Relaxed surfaces of AlCo3Fe2 (P-3m1)

Miller indices refer to the conventional cell with roughly a = 4.0 Å, c = 4.9 Å. A slab's termination, or an adsorbate's site, needn't be the most stable one. Unless it was free, the lattice is the bulk crystal's, which may come from another functional.

A (01-12) slab (6 Al, 18 Co and 12 Fe atoms, net moment 61.3 μB), relaxed in r2SCAN:
36
Lattice="4.0014 0 0 0 8.506 0 0 0 24.2591" pbc="T T F"
Al 0 8.493 7.036
Co 2.001 1.424 7.122
Co 2.001 4.256 7.133
Fe 0 5.669 7.139
Fe 0 2.808 7.196
Co 2.001 7.038 7.184
Fe 2.001 0 9.08
Al 2.001 2.818 9.127
Co 0 4.26 9.09
Fe 2.001 5.639 9.128
Co 0 7.079 9.112
Co 0 1.37 9.152
Co 2.001 1.391 11.125
Fe 0 2.826 11.107
Al 0 5.65 11.13
Co 2.001 7.085 11.089
Fe 0 8.46 11.149
Co 2.001 4.204 11.164
Co 0 1.407 13.095
Co 0 4.22 13.134
Fe 2.001 5.658 13.11
Al 2.001 8.468 13.129
Fe 2.001 2.786 13.152
Co 0 7.033 13.17
Al 0 2.793 15.132
Co 2.001 4.242 15.107
Co 2.001 7.038 15.147
Fe 0 8.479 15.131
Co 2.001 1.352 15.169
Fe 0 5.611 15.179
Co 0 1.355 17.126
Fe 2.001 2.803 17.063
Co 0 4.188 17.137
Co 0 7.08 17.075
Fe 2.001 8.448 17.121
Al 2.001 5.625 17.223

A (11-20) slab (6 Al, 18 Co and 12 Fe atoms, net moment 61.3 μB), relaxed in r2SCAN:
36
Lattice="4.9314 0 0 0 6.9306 0 0 0 24.1434" pbc="T T F"
Al 0 3.465 7.007
Co 0.884 1.135 7.088
Fe 3.315 1.15 7.122
Co 2.466 3.465 7.132
Fe 1.617 5.781 7.122
Co 4.047 5.796 7.088
Al 0 0 9.074
Co 2.466 0 9.073
Fe 1.606 2.315 9.056
Co 4.069 2.314 9.073
Co 0.863 4.616 9.073
Fe 3.326 4.616 9.056
Co 0.867 1.154 11.07
Fe 3.319 1.159 11.074
Al 0 3.465 11.077
Co 2.466 3.465 11.073
Fe 1.612 5.771 11.074
Co 4.064 5.777 11.07
Al 0 0 13.067
Co 2.466 0 13.07
Fe 1.612 2.306 13.069
Co 4.064 2.312 13.074
Co 0.867 4.619 13.074
Fe 3.319 4.624 13.069
Co 0.863 1.151 15.071
Fe 3.326 1.151 15.088
Al 0 3.465 15.07
Co 2.466 3.465 15.071
Fe 1.606 5.78 15.088
Co 4.069 5.78 15.071
Co 2.466 0 17.011
Fe 1.617 2.315 17.021
Fe 3.315 4.615 17.021
Al 0 0 17.137
Co 4.047 2.33 17.056
Co 0.884 4.6 17.056

A (21-30) slab (8 Al, 24 Co and 16 Fe atoms, net moment 82.6 μB), relaxed in r2SCAN with the first 20 atoms held:
48
Lattice="4.9314 0 0 0 10.5866 0 0 0 24.1815" pbc="T T F"
Co 0.867 5.293 10.126
Fe 3.319 5.293 10.126
Fe 1.612 3.025 10.563
Co 4.064 3.025 10.563
Al 0 0.756 10.999
Co 2.466 0.756 10.999
Co 0.867 9.074 11.436
Fe 3.319 9.074 11.436
Fe 1.612 6.806 11.872
Co 4.064 6.806 11.872
Al 0 4.537 12.309
Co 2.466 4.537 12.309
Co 0.867 2.269 12.746
Fe 3.319 2.269 12.746
Fe 1.612 0 13.182
Co 4.064 0 13.182
Al 0 8.318 13.619
Co 2.466 8.318 13.619
Co 0.867 6.049 14.055
Fe 3.319 6.049 14.055
Al 4.865 0.022 7.107
Co 2.398 10.531 7.206
Co 0.873 8.31 7.533
Fe 3.307 8.327 7.565
Fe 1.609 6.069 7.995
Co 4.054 6.066 7.953
Al 4.898 3.752 8.327
Co 2.425 3.797 8.438
Co 0.913 1.522 8.797
Fe 3.346 1.526 8.793
Fe 1.581 9.833 9.268
Co 4.04 9.828 9.28
Co 2.462 7.565 9.692
Al 4.926 7.558 9.695
Fe 1.615 3.792 14.501
Co 4.077 3.784 14.484
Al 0.018 1.512 14.896
Co 2.478 1.511 14.914
Co 0.846 9.811 15.412
Fe 3.311 9.814 15.38
Fe 1.633 7.565 15.764
Co 4.073 7.568 15.779
Co 2.472 5.276 16.18
Al 0.004 5.295 16.302
Co 0.903 2.989 16.641
Fe 3.349 3.007 16.619
Fe 1.712 0.772 17.006
Co 4.127 0.786 17.031

A (22-41) slab (11 Al, 33 Co and 22 Fe atoms, net moment 114.4 μB), relaxed in r2SCAN with the first 26 atoms held:
66
Lattice="6.9306 0 0 3.4653 10.0637 0 0 0 24.7545" pbc="T T F"
Co 8.086 8.418 10.329
Al 3.465 9.268 10.501
Co 2.31 0.054 10.674
Fe 4.62 0.785 10.822
Co 6.931 1.621 10.991
Fe 2.31 2.457 11.161
Co 4.62 3.188 11.309
Al 6.931 4.037 11.482
Co 2.31 4.887 11.654
Fe 4.62 5.618 11.802
Co 6.931 6.454 11.972
Fe 9.241 7.29 12.141
Co 4.62 8.021 12.29
Al 6.931 8.87 12.462
Co 9.241 9.72 12.634
Fe 1.155 0.387 12.783
Co 3.465 1.223 12.952
Fe 5.775 2.059 13.122
Co 1.155 2.79 13.27
Al 3.465 3.64 13.442
Co 5.775 4.49 13.615
Fe 8.086 5.22 13.763
Co 3.465 6.056 13.933
Fe 5.775 6.892 14.102
Co 8.086 7.623 14.25
Al 3.465 8.473 14.423
Co 6.782 2.368 7.24
Fe 2.208 3.246 7.355
Co 4.602 3.959 7.439
Al 6.913 4.847 7.512
Co 2.311 5.659 7.76
Fe 4.612 6.38 7.928
Co 6.933 7.234 8.119
Fe 9.216 8.076 8.26
Co 4.582 8.786 8.351
Al 6.929 9.678 8.486
Co 5.818 0.466 8.681
Fe 1.155 1.168 8.88
Co 3.452 2.022 9.013
Fe 5.742 2.858 9.215
Co 8.069 3.587 9.36
Al 3.46 4.432 9.539
Co 5.771 5.286 9.706
Fe 8.075 6.013 9.832
Co 3.461 6.851 10.005
Fe 5.77 7.702 10.163
Co 5.783 9.31 14.597
Fe 8.09 10.04 14.756
Co 6.939 0.825 14.914
Fe 2.328 1.654 15.079
Co 4.624 2.4 15.227
Al 6.935 3.243 15.359
Co 2.323 4.094 15.568
Fe 4.621 4.828 15.755
Co 6.928 5.649 15.919
Fe 2.323 6.498 16.032
Co 4.626 7.217 16.191
Al 6.953 8.044 16.454
Co 9.277 8.957 16.558
Fe 4.638 9.663 16.674
Co 3.462 0.432 16.801
Fe 5.79 1.277 16.993
Co 1.168 2.039 17.125
Al 3.488 2.841 17.404
Co 5.856 3.648 17.478
Fe 8.146 4.382 17.556

A (21-30) slab (8 Al, 24 Co and 16 Fe atoms, net moment 83.2 μB), relaxed in r2SCAN:
48
Lattice="4.9314 0 0 0 10.5866 0 0 0 24.1815" pbc="T T F"
Fe 1.535 9.776 7.174
Co 3.975 9.752 7.173
Al 4.913 7.509 7.432
Co 2.443 7.59 7.587
Co 0.876 5.286 7.973
Fe 3.318 5.308 7.995
Fe 1.627 3.03 8.398
Co 4.04 3.073 8.38
Al 0.005 0.794 8.76
Co 2.475 0.752 8.79
Co 0.836 9.077 9.265
Fe 3.307 9.062 9.282
Fe 1.594 6.807 9.688
Co 4.061 6.806 9.705
Al 0.004 4.539 10.129
Co 2.466 4.536 10.124
Co 0.882 2.269 10.541
Fe 3.336 2.266 10.536
Fe 1.618 0 10.994
Co 4.077 0.006 10.991
Co 2.452 8.316 11.455
Al 4.919 8.314 11.459
Co 0.864 6.048 11.883
Fe 3.313 6.054 11.877
Fe 1.619 3.776 12.304
Co 4.068 3.782 12.299
Al 0.013 1.517 12.722
Co 2.48 1.514 12.727
Co 0.854 9.825 13.19
Fe 3.313 9.83 13.188
Fe 1.595 7.565 13.645
Co 4.049 7.561 13.641
Co 2.465 5.294 14.058
Al 4.927 5.292 14.052
Co 0.87 3.024 14.477
Fe 3.338 3.024 14.494
Fe 1.624 0.768 14.9
Co 4.095 0.754 14.917
Al 4.927 9.037 15.421
Co 2.456 9.078 15.392
Co 0.892 6.758 15.802
Fe 3.304 6.8 15.783
Fe 1.614 4.523 16.186
Co 4.056 4.544 16.208
Co 2.489 2.241 16.594
Al 0.018 2.322 16.749
Co 0.957 0.079 17.008
Fe 3.397 0.054 17.007

A (31-40) slab (11 Al, 33 Co and 22 Fe atoms, net moment 114.1 μB), relaxed in r2SCAN:
66
Lattice="4.9314 0 0 0 14.4271 0 0 0 24.3917" pbc="T T F"
Co 0.805 12.192 7.166
Fe 3.217 12.204 7.19
Al 4.85 3.906 7.407
Co 2.381 3.839 7.527
Co 4.033 10.036 7.741
Fe 1.585 10.017 7.767
Co 0.848 1.659 8.043
Fe 3.291 1.657 8.064
Al 4.904 7.749 8.285
Co 2.433 7.796 8.389
Co 4.094 13.881 8.63
Fe 1.629 13.889 8.664
Co 0.924 5.556 8.942
Fe 3.356 5.56 8.95
Co 2.452 11.658 9.342
Al 4.915 11.658 9.362
Fe 1.576 3.323 9.641
Co 4.037 3.32 9.644
Fe 3.32 9.427 9.946
Co 0.859 9.432 9.961
Al 0.009 1.102 10.271
Co 2.473 1.111 10.271
Fe 1.619 7.213 10.564
Co 4.082 7.222 10.573
Co 0.873 13.319 10.93
Fe 3.324 13.323 10.925
Al 0.016 5.002 11.204
Co 2.477 4.999 11.213
Fe 1.603 11.091 11.586
Co 4.054 11.101 11.573
Co 0.854 2.772 11.882
Fe 3.311 2.775 11.874
Al 0 8.878 12.196
Co 2.466 8.878 12.196
Fe 1.62 0.555 12.518
Co 4.077 0.557 12.51
Co 0.878 6.656 12.819
Fe 3.328 6.665 12.805
Co 2.455 12.758 13.179
Al 4.916 12.754 13.188
Fe 1.607 4.433 13.467
Co 4.058 4.437 13.462
Co 0.849 10.535 13.819
Fe 3.312 10.544 13.828
Co 2.458 2.218 14.12
Al 4.923 2.228 14.121
Fe 1.612 8.329 14.446
Co 4.072 8.325 14.431
Co 0.894 0.009 14.747
Fe 3.355 0.006 14.751
Al 0.017 6.098 15.029
Co 2.479 6.099 15.049
Fe 1.576 12.196 15.442
Co 4.007 12.2 15.45
Fe 3.303 3.867 15.727
Co 0.837 3.875 15.762
Co 2.499 9.961 16.002
Al 0.027 10.008 16.106
Fe 1.64 1.672 16.327
Co 4.083 1.671 16.349
Fe 3.346 7.74 16.625
Co 0.899 7.72 16.651
Co 2.551 13.917 16.864
Al 0.081 13.85 16.985
Fe 1.715 5.552 17.202
Co 4.127 5.564 17.226

A (02-23) slab (9 Al, 27 Co and 18 Fe atoms, net moment 92.6 μB), relaxed in r2SCAN with the first 20 atoms held:
54
Lattice="4.0014 0 0 -2.0007 14.33 0 0 0 24.6966" pbc="T T F"
Fe 0 11.208 10.472
Co 2.001 12.633 10.648
Fe 0 14.058 10.824
Co 0 1.079 11.078
Al 2.001 2.514 11.244
Co 0 3.949 11.41
Fe 2.001 5.3 11.664
Co 0 6.725 11.84
Fe 2.001 8.15 12.016
Co 0 9.501 12.27
Al 2.001 10.936 12.436
Co 0 12.371 12.602
Fe 2.001 13.722 12.857
Co 2.001 0.817 13.033
Fe 0 2.242 13.209
Co 2.001 3.593 13.463
Al 0 5.028 13.629
Co 2.001 6.463 13.795
Fe 0 7.814 14.049
Co 2.001 9.239 14.225
Co 0 1.807 7.155
Fe 2.001 3.18 7.363
Co 0 4.502 7.551
Al 2.001 5.943 7.606
Co 0 7.331 7.883
Fe 2.001 8.691 8.151
Co 0 10.124 8.289
Fe 2.001 11.513 8.504
Co 0 12.857 8.732
Al 2.001 14.307 8.848
Co 2.001 1.42 8.973
Fe 0 2.781 9.273
Co 2.001 4.234 9.464
Fe 0 5.65 9.638
Co 2.001 6.991 9.887
Al 0 8.421 10.064
Co 2.001 9.849 10.23
Fe 0 10.657 14.414
Co 2.001 12.017 14.648
Al 0 13.449 14.815
Co 0 0.552 14.984
Fe 2.001 1.906 15.23
Co 0 3.328 15.412
Fe 2.001 4.802 15.654
Co 0 6.12 15.79
Al 2.001 7.502 16.099
Co 0 8.981 16.131
Fe 2.001 10.328 16.371
Co 0 11.739 16.588
Fe 2.001 13.176 16.72
Co 2.001 0.223 16.994
Al 0 1.618 17.254
Co 2.001 3.071 17.28
Fe 0 4.46 17.454

A (11-24) slab (10 Al, 30 Co and 20 Fe atoms, net moment 104.6 μB), relaxed in r2SCAN:
60
Lattice="6.9306 0 0 0 9.4001 0 0 0 24.2326" pbc="T T F"
Fe 2.342 1.792 7.199
Co 2.193 6.689 7.198
Al 3.392 4.373 7.356
Co 3.451 8.992 7.459
Co 4.547 2.216 7.763
Fe 4.573 6.861 7.78
Fe 5.748 0.044 8.139
Co 5.741 4.765 8.176
Al 6.928 2.601 8.367
Co 6.926 7.243 8.412
Co 1.148 0.45 8.724
Fe 1.136 5.13 8.749
Co 2.304 3.043 9.175
Fe 2.284 7.777 9.197
Al 3.463 0.884 9.524
Co 3.448 5.59 9.497
Fe 4.62 3.453 9.818
Co 4.626 8.136 9.808
Co 5.78 1.339 10.212
Fe 5.783 6.027 10.199
Co 0.003 3.869 10.527
Al 0.008 8.574 10.526
Fe 1.148 1.725 10.86
Co 1.153 6.414 10.86
Fe 2.311 4.331 11.273
Co 2.312 9.04 11.301
Co 3.461 2.181 11.6
Al 3.471 6.885 11.6
Fe 4.628 0.029 11.93
Co 4.616 4.725 11.915
Fe 5.768 2.622 12.303
Co 5.78 7.327 12.318
Co 0.004 0.47 12.633
Al 6.925 5.167 12.633
Co 1.153 3.012 12.932
Fe 1.155 7.72 12.959
Fe 2.317 0.926 13.373
Co 2.312 5.638 13.373
Al 3.457 3.477 13.707
Co 3.462 8.183 13.705
Co 4.616 1.312 14.02
Fe 4.613 6.024 14.034
Co 5.77 3.915 14.424
Fe 5.776 8.599 14.415
Al 0.002 1.767 14.709
Co 0.017 6.461 14.736
Fe 1.182 4.274 15.035
Co 1.161 9.009 15.058
Co 2.317 2.201 15.509
Fe 2.329 6.922 15.484
Co 3.47 4.809 15.821
Al 3.468 0.05 15.865
Fe 4.648 2.607 16.093
Co 4.655 7.287 16.056
Co 5.849 0.436 16.47
Fe 5.823 5.191 16.452
Co 0.014 3.06 16.774
Al 0.073 7.679 16.876
Fe 1.123 0.86 17.034
Co 1.272 5.363 17.034

A (12-32) slab (9 Al, 27 Co and 18 Fe atoms, net moment 93.7 μB), relaxed in r2SCAN:
54
Lattice="6.3506 0 0 1.3082 9.3087 0 0 0 23.4361" pbc="T T F"
Al 1.357 9.257 7.107
Co 4.419 1.407 7.233
Fe 2.612 3.028 7.17
Co 0.752 4.658 7.202
Fe 5.171 6.177 7.213
Co 3.274 7.712 7.157
Fe 2.471 0.48 8.235
Co 0.656 2.099 8.188
Al 5.074 3.616 8.166
Co 3.14 5.169 8.209
Fe 1.311 6.76 8.189
Co 5.72 8.277 8.238
Fe 5.097 1.038 9.407
Co 3.184 2.586 9.398
Fe 1.253 4.123 9.417
Co 5.752 5.688 9.386
Al 3.821 7.231 9.433
Co 1.888 8.762 9.451
Co 3.184 0.012 10.544
Al 1.254 1.552 10.547
Fe 3.835 4.656 10.54
Co 5.675 3.086 10.57
Co 1.908 6.196 10.561
Fe 6.339 7.734 10.576
Co 5.696 0.506 11.718
Fe 3.778 2.042 11.731
Co 1.936 3.628 11.695
Al 6.351 5.16 11.718
Co 4.415 6.692 11.741
Fe 2.573 8.278 11.705
Co 1.859 0.999 12.892
Fe 6.363 2.586 12.86
Co 4.442 4.124 12.876
Fe 2.515 5.664 12.897
Co 7.027 7.234 12.867
Al 5.097 8.768 12.889
Co 4.463 1.558 13.985
Al 2.53 3.089 14.003
Fe 5.098 6.197 14.019
Co 3.167 7.734 14.038
Fe 7.604 9.282 14.029
Co 6.949 4.632 14.05
Fe 2.571 0.532 15.201
Co 0.63 2.043 15.198
Fe 5.039 3.56 15.247
Co 3.211 5.151 15.228
Co 5.694 8.221 15.248
Al 1.277 6.704 15.27
Fe 1.18 4.144 16.223
Co 5.599 5.662 16.234
Co 1.932 8.913 16.203
Al 4.994 1.063 16.329
Co 3.077 2.608 16.279
Fe 3.738 7.292 16.266

A (11-23) slab (9 Al, 27 Co and 18 Fe atoms, net moment 94.7 μB), relaxed in r2SCAN with the first 23 atoms held:
54
Lattice="6.9306 0 0 3.4653 7.7681 0 0 0 24.995" pbc="T T F"
Fe 4.62 1.063 10.256
Fe 5.775 3.692 10.304
Al 6.931 6.261 10.28
Co 6.931 1.604 10.915
Co 8.086 4.165 10.88
Co 9.241 6.812 10.95
Fe 4.62 7.285 11.526
Fe 2.31 2.146 11.575
Al 3.465 4.715 11.55
Co 3.465 0.058 12.185
Co 4.62 2.619 12.15
Co 5.775 5.266 12.22
Fe 5.775 0.6 12.845
Al 6.931 3.17 12.82
Fe 8.086 5.739 12.796
Co 1.155 1.073 13.42
Co 2.31 3.72 13.491
Co 3.465 6.281 13.455
Al 3.465 1.624 14.091
Fe 4.62 4.193 14.066
Fe 5.775 6.822 14.115
Co 6.931 4.735 14.726
Co 8.086 7.295 14.691
Co 0.999 1.287 7.194
Co 2.07 3.814 7.223
Co 3.369 6.153 7.195
Al 3.449 1.603 7.694
Fe 4.577 4.186 7.769
Fe 5.687 6.806 7.795
Co 6.915 4.677 8.314
Co 8.076 7.242 8.319
Co 5.813 2.169 8.387
Al 6.902 0.044 9.025
Fe 8.08 2.637 9.041
Fe 9.205 5.259 9.054
Co 3.468 3.149 9.642
Co 4.621 5.72 9.613
Co 2.306 0.591 9.672
Co 5.773 2.17 14.774
Al 6.937 0.074 15.331
Fe 8.087 2.647 15.327
Fe 9.238 5.273 15.376
Co 2.329 0.605 16.046
Co 3.49 3.182 16.01
Co 4.64 5.744 15.975
Fe 4.655 1.094 16.604
Fe 5.782 3.716 16.658
Al 6.948 6.283 16.712
Co 6.988 1.636 17.234
Co 8.127 4.138 17.178
Co 9.301 6.82 17.234
Fe 2.297 2.18 17.823
Fe 4.579 7.333 17.781
Al 3.45 4.752 17.874
